Relaxed structures: amorphous Ta0.8Ba0.2O2.2 on GaN

The learned potential PET-MAD made the insulator by melting and quenching. DFT then relaxed each cell, the stacks only partly.

A periodic stack with two interfaces, and hydrogen caps where the channel is cut (Ba6Ga120H18N120O75Ta24), relaxed in r2SCAN:
363
Lattice="9.5674 5.5237 0 -9.5674 5.5237 0 0 0 46.1424" pbc="T T T"
Ga -3.198 5.532 -0.001
Ga 9.531 5.534 0.027
Ga -1.637 8.304 0.017
Ga 1.559 8.319 0.031
Ga 1.604 2.766 0.083
Ga -6.363 5.542 0.051
Ga -4.808 8.266 0.054
N -0.008 1.857 0.644
N -7.984 4.632 0.617
N -4.773 4.582 0.648
N -1.589 4.603 0.572
N 4.756 4.613 0.602
N -0.034 7.383 0.634
N 3.178 7.37 0.582
N 6.357 7.367 0.614
N 3.187 1.839 0.714
N 1.579 4.626 0.674
N 7.95 4.612 0.682
N -3.212 7.358 0.672
Ga -3.193 1.843 2.572
Ga -0.004 1.845 2.592
Ga 3.191 1.842 2.628
Ga -7.975 4.61 2.59
Ga -4.778 4.597 2.59
Ga -1.592 4.602 2.562
Ga 1.592 4.61 2.603
Ga 4.78 4.607 2.579
Ga 7.968 4.603 2.605
Ga -3.192 7.363 2.603
Ga -0.009 7.366 2.586
Ga 3.193 7.365 2.567
N 0 0 3.237
N -4.784 2.762 3.237
N -1.595 2.762 3.237
N 1.595 2.762 3.237
N 4.784 2.762 3.237
N -6.378 5.524 3.237
N -3.189 5.524 3.237
N 0 5.524 3.237
N 3.189 5.524 3.237
N 6.378 5.524 3.237
N -1.595 8.286 3.237
N 1.595 8.286 3.237
Ga 0 0 5.194
Ga -4.784 2.762 5.194
Ga -1.595 2.762 5.194
Ga 1.595 2.762 5.194
Ga 4.784 2.762 5.194
Ga -6.378 5.524 5.194
Ga -3.189 5.524 5.194
Ga 0 5.524 5.194
Ga 3.189 5.524 5.194
Ga 6.378 5.524 5.194
Ga -1.595 8.286 5.194
Ga 1.595 8.286 5.194
N -3.189 1.841 5.835
N 0 1.841 5.835
N 3.189 1.841 5.835
N -7.973 4.603 5.835
N -4.784 4.603 5.835
N -1.595 4.603 5.835
N 1.595 4.603 5.835
N 4.784 4.603 5.835
N 7.973 4.603 5.835
N -3.189 7.365 5.835
N 0 7.365 5.835
N 3.189 7.365 5.835
Ga -3.189 1.841 7.792
Ga 0 1.841 7.792
Ga 3.189 1.841 7.792
Ga -7.973 4.603 7.792
Ga -4.784 4.603 7.792
Ga -1.595 4.603 7.792
Ga 1.595 4.603 7.792
Ga 4.784 4.603 7.792
Ga 7.973 4.603 7.792
Ga -3.189 7.365 7.792
Ga 0 7.365 7.792
Ga 3.189 7.365 7.792
N 0 0 8.432
N -4.784 2.762 8.432
N -1.595 2.762 8.432
N 1.595 2.762 8.432
N 4.784 2.762 8.432
N -6.378 5.524 8.432
N -3.189 5.524 8.432
N 0 5.524 8.432
N 3.189 5.524 8.432
N 6.378 5.524 8.432
N -1.595 8.286 8.432
N 1.595 8.286 8.432
Ga 0 0 10.389
Ga -4.784 2.762 10.389
Ga -1.595 2.762 10.389
Ga 1.595 2.762 10.389
Ga 4.784 2.762 10.389
Ga -6.378 5.524 10.389
Ga -3.189 5.524 10.389
Ga 0 5.524 10.389
Ga 3.189 5.524 10.389
Ga 6.378 5.524 10.389
Ga -1.595 8.286 10.389
Ga 1.595 8.286 10.389
N -3.189 1.841 11.029
N 0 1.841 11.029
N 3.189 1.841 11.029
N -7.973 4.603 11.029
N -4.784 4.603 11.029
N -1.595 4.603 11.029
N 1.595 4.603 11.029
N 4.784 4.603 11.029
N 7.973 4.603 11.029
N -3.189 7.365 11.029
N 0 7.365 11.029
N 3.189 7.365 11.029
H -3.189 1.841 12.049
H 0 1.841 12.049
H 3.189 1.841 12.049
H -7.973 4.603 12.049
H -1.595 4.603 12.049
H 4.784 4.603 12.049
H -3.189 7.365 12.049
H 0 7.365 12.049
H 3.189 7.365 12.049
H -3.189 1.841 16.009
H 0 1.841 16.009
H 3.189 1.841 16.009
H -7.973 4.603 16.009
H -1.595 4.603 16.009
H 4.784 4.603 16.009
H -3.189 7.365 16.009
H 0 7.365 16.009
H 3.189 7.365 16.009
N -3.189 1.841 17.029
N 0 1.841 17.029
N 3.189 1.841 17.029
N -7.973 4.603 17.029
N -4.784 4.603 17.029
N -1.595 4.603 17.029
N 1.595 4.603 17.029
N 4.784 4.603 17.029
N 7.973 4.603 17.029
N -3.189 7.365 17.029
N 0 7.365 17.029
N 3.189 7.365 17.029
Ga 0 0 17.669
Ga -4.784 2.762 17.669
Ga -1.595 2.762 17.669
Ga 1.595 2.762 17.669
Ga 4.784 2.762 17.669
Ga -6.378 5.524 17.669
Ga -3.189 5.524 17.669
Ga 0 5.524 17.669
Ga 3.189 5.524 17.669
Ga 6.378 5.524 17.669
Ga -1.595 8.286 17.669
Ga 1.595 8.286 17.669
N 0 0 19.626
N -4.784 2.762 19.626
N -1.595 2.762 19.626
N 1.595 2.762 19.626
N 4.784 2.762 19.626
N -6.378 5.524 19.626
N -3.189 5.524 19.626
N 0 5.524 19.626
N 3.189 5.524 19.626
N 6.378 5.524 19.626
N -1.595 8.286 19.626
N 1.595 8.286 19.626
Ga -3.189 1.841 20.266
Ga 0 1.841 20.266
Ga 3.189 1.841 20.266
Ga -7.973 4.603 20.266
Ga -4.784 4.603 20.266
Ga -1.595 4.603 20.266
Ga 1.595 4.603 20.266
Ga 4.784 4.603 20.266
Ga 7.973 4.603 20.266
Ga -3.189 7.365 20.266
Ga 0 7.365 20.266
Ga 3.189 7.365 20.266
N -3.189 1.841 22.223
N 0 1.841 22.223
N 3.189 1.841 22.223
N -7.973 4.603 22.223
N -4.784 4.603 22.223
N -1.595 4.603 22.223
N 1.595 4.603 22.223
N 4.784 4.603 22.223
N 7.973 4.603 22.223
N -3.189 7.365 22.223
N 0 7.365 22.223
N 3.189 7.365 22.223
Ga 0 0 22.863
Ga -4.784 2.762 22.863
Ga -1.595 2.762 22.863
Ga 1.595 2.762 22.863
Ga 4.784 2.762 22.863
Ga -6.378 5.524 22.863
Ga -3.189 5.524 22.863
Ga 0 5.524 22.863
Ga 3.189 5.524 22.863
Ga 6.378 5.524 22.863
Ga -1.595 8.286 22.863
Ga 1.595 8.286 22.863
N 0 0 24.82
N -4.784 2.762 24.82
N -1.595 2.762 24.82
N 1.595 2.762 24.82
N 4.784 2.762 24.82
N -6.378 5.524 24.82
N -3.189 5.524 24.82
N 0 5.524 24.82
N 3.189 5.524 24.82
N 6.378 5.524 24.82
N -1.595 8.286 24.82
N 1.595 8.286 24.82
Ga 0.002 1.838 25.447
Ga 3.177 1.842 25.44
Ga 4.785 4.617 25.449
Ga -3.181 7.36 25.449
Ga -7.973 4.606 25.461
Ga -4.77 4.599 25.491
Ga -1.59 4.603 25.491
Ga 1.597 4.616 25.49
Ga 7.97 4.604 25.487
Ga -0.009 7.363 25.487
Ga 3.198 7.361 25.466
Ga 6.38 7.355 25.475
N 0.018 1.821 27.363
N 3.153 1.844 27.381
N -7.95 4.601 27.417
N 4.795 4.619 27.372
N 6.389 7.321 27.423
N -3.183 7.357 27.376
N 3.216 7.363 27.405
N -4.739 4.59 27.475
N -1.573 4.588 27.451
N 1.609 4.643 27.46
N -0.024 7.373 27.458
N -1.585 10.126 27.463
Ga 4.768 2.76 27.881
Ga -1.584 2.727 28.022
Ga 1.571 2.786 28.019
Ga -6.354 5.532 28.014
Ga 1.615 8.272 27.98
Ga -9.543 5.517 28.057
Ga -3.149 5.545 28.119
Ga 0.004 5.523 28.143
Ga 3.23 5.531 28.107
Ga 6.376 5.488 28.111
Ga -1.632 8.294 28.096
Ga 4.813 8.255 28.082
O 4.73 2.796 29.693
O -1.423 2.423 29.811
O -6.161 5.67 29.834
O 1.794 8.231 29.802
O 0.123 0.094 29.909
O 1.254 2.89 29.852
O 3.465 5.57 29.927
O -2.803 5.82 29.907
O 5.002 7.881 29.896
O 6.191 5.205 29.998
O -0.074 5.732 29.995
O -1.907 8.311 29.977
Ta 0.028 1.749 30.765
Ta 5.833 3.374 31.022
Ta 4.868 6.428 31.037
Ta -1.454 6.577 30.997
Ta -6.297 5.961 31.619
Ta 1.822 8.155 31.602
O 1.816 1.541 31.961
Ba 2.213 4.277 32.002
O -7.318 4.366 32.049
O 4.819 4.58 32.034
O -4.955 7.391 31.989
O 0.155 7.477 32.034
O 3.245 7.001 32.107
O -2.636 7.91 32.327
O -0.755 2.375 32.402
O 6.256 6.78 32.428
O -2.052 5.545 32.491
O -4.917 5.098 32.806
O 8.856 5.367 33.045
Ta -3.638 6.354 33.308
Ta -1.9 1.457 33.666
O 1.284 9.435 34.441
O 0.573 5.489 34.608
O -4.631 7.504 34.648
Ta -0.593 9.906 34.643
O -3.018 2.663 34.743
O 2.419 3.41 34.802
O -0.41 2.445 34.925
O -3.196 5.381 34.934
O -1.154 8.057 34.928
O 7.555 5.63 35.098
Ta 0.624 3.788 35.521
Ta 3.569 2.224 35.847
O -5.61 3.765 35.792
Ta -3.763 3.854 35.945
Ta -0.175 6.78 35.949
O -6.825 6.079 36.16
Ta 2.067 9.727 36.231
O 1.364 7.64 36.421
O 0.182 10.433 36.384
O -0.546 4.837 36.695
O 1.551 3.204 37.181
O -3.735 2.488 37.447
O 4.403 2.68 37.376
O -3.233 4.994 37.505
O -1.049 7.06 37.648
O 2.144 9.607 38.095
Ta -1.658 5.401 38.571
Ba 9.272 5.428 38.868
Ta 1.657 3.759 38.986
O 2.973 5.06 39.087
Ta -3.357 2.268 39.243
Ba -5.408 5.552 39.238
O 0.201 5.023 39.319
O 6.761 6.041 39.32
O -2.037 3.554 39.495
Ba 1.964 7.352 39.65
O 0.468 2.294 39.71
Ba 5.23 3.858 39.676
O 2.901 2.444 39.799
O -2.543 6.263 39.861
O 4.617 8.311 40.134
O -7.807 5.485 40.647
Ta 1.576 1.671 41.195
O 1.73 3.891 41.844
O 0.548 6.802 41.817
O -3.122 2.012 42.012
O -4.716 4.736 42.044
O -0.142 1.59 42.117
Ba -1.105 4.653 42.139
O 7.549 4.773 42.071
O 3.18 7.328 42.184
O -3.523 7.552 42.197
O 4.673 4.33 42.289
O -6.318 7.317 42.317
Ta -4.78 2.794 42.366
Ta -3.149 9.212 43.128
Ta -1.56 0.921 43.232
Ta 3.047 3.671 43.162
Ta -4.709 6.287 43.24
Ta 1.567 6.757 43.322
O -4.766 2.824 44.209
O 2.943 5.443 44.195
O -1.69 2.534 44.265
O 4.737 2.759 44.317
O 6.42 5.468 44.27
O -3.265 5.696 44.291
O 0.246 5.688 44.276
O 1.467 8.29 44.322
O 9.194 5.622 44.37
O -6.027 5.703 44.413
O -1.979 8.463 44.375
O 1.916 2.914 44.452
Ga -1.605 2.748 46.1
Ga -4.784 2.772 46.077
Ga 0.011 5.541 46.11
Ga 3.15 5.514 46.121
Ga 6.372 5.522 46.133
